Relaxed point defects in Al4BeCuMgLi3Se2S8 (P1)

Each is one defect in a periodic cell, named by the atoms that it adds and removes. Nearby atoms may have rearranged, and its site needn't be the most stable one. Unless it was free, the lattice is the bulk crystal's, which may come from another functional.

One Al vacancy (Al15Be4Cu4Li12Mg4S32Se8, net moment 3 μB), relaxed in r2SCAN:
79
Lattice="10.1502 0.0125 0.0137 18.4885 11.8001 0.0229 14.3284 -2.3483 13.266" pbc="T T T"
Al 18.399 6.241 0.159
S 7.583 1.494 0.27
Al 9.755 0.871 0.624
S 11.02 2.708 0.817
S 17.678 8.256 0.772
Li 21.925 7.195 0.87
Li 13.313 2.125 1.346
Li 15.311 8.146 1.362
S 20.927 9.389 1.409
S 14.752 4.045 1.584
Cu 16.807 3.014 1.817
S 24.444 10.384 1.861
S 18.433 4.829 2.008
Be 18.947 9.296 2.074
Al 10.394 4.015 2.537
S 28.295 11.3 2.468
S 22.025 5.677 2.824
Al 22.343 10.399 2.774
Be 13.871 5.106 3.212
S 13.286 0.717 3.346
Mg 7.537 -0.343 3.406
S 25.249 6.879 3.49
S 16.726 1.879 3.775
Mg 17.396 6.118 3.859
Cu 11.104 0.547 4.088
Se 18.89 8.173 4.07
Se 20.197 2.701 4.501
Li 21.137 7.147 4.481
Al 14.721 1.78 4.781
Se 22.544 9.18 4.815
S 13.989 3.916 5.037
Al 24.671 8.241 5.178
S 26.051 10.064 5.528
Al 28.219 9.375 5.931
Mg 21.889 3.807 6.045
Se 17.546 4.729 6.032
S 11.011 -0.58 6.139
Li 13.346 -1.134 6.608
S 21.05 6.076 6.692
S 14.818 0.755 6.799
Cu 25.386 4.845 6.826
S 24.625 7.038 7.112
Cu 16.897 -0.12 7.305
S 18.434 1.489 7.448
Al 29.036 6.035 7.534
S 28.275 8.139 7.806
Al 20.51 0.747 7.893
S 22.045 2.401 8.051
Al 22.567 7.101 8.078
Be 24.092 1.796 8.469
S 31.995 9.202 8.524
S 25.285 3.584 8.782
Li 26.091 8.041 8.823
Mg 17.512 3.019 9.12
S 16.946 -1.383 9.21
S 29.061 4.988 9.53
Li 29.718 9.088 9.516
Li 21.086 3.924 9.711
S 20.446 -0.462 9.805
Al 14.768 -1.44 9.981
Se 32.768 5.859 10.085
S 24.105 0.617 10.213
Al 24.777 4.98 10.536
Al 18.39 -0.404 10.698
S 26.239 6.64 10.741
Be 28.209 6.054 11.231
S 27.782 1.681 11.259
Li 22.021 0.461 11.4
S 29.454 7.785 11.518
Se 21.105 2.742 11.931
Li 25.408 1.592 11.976
Li 31.682 7.097 11.983
Se 33.222 9.109 12.034
S 24.618 3.807 12.475
Li 35.466 8.012 12.497
Se 18.362 -1.655 12.717
Al 29.057 2.803 12.841
S 28.221 4.84 12.975
Al 38.971 9.175 13.142
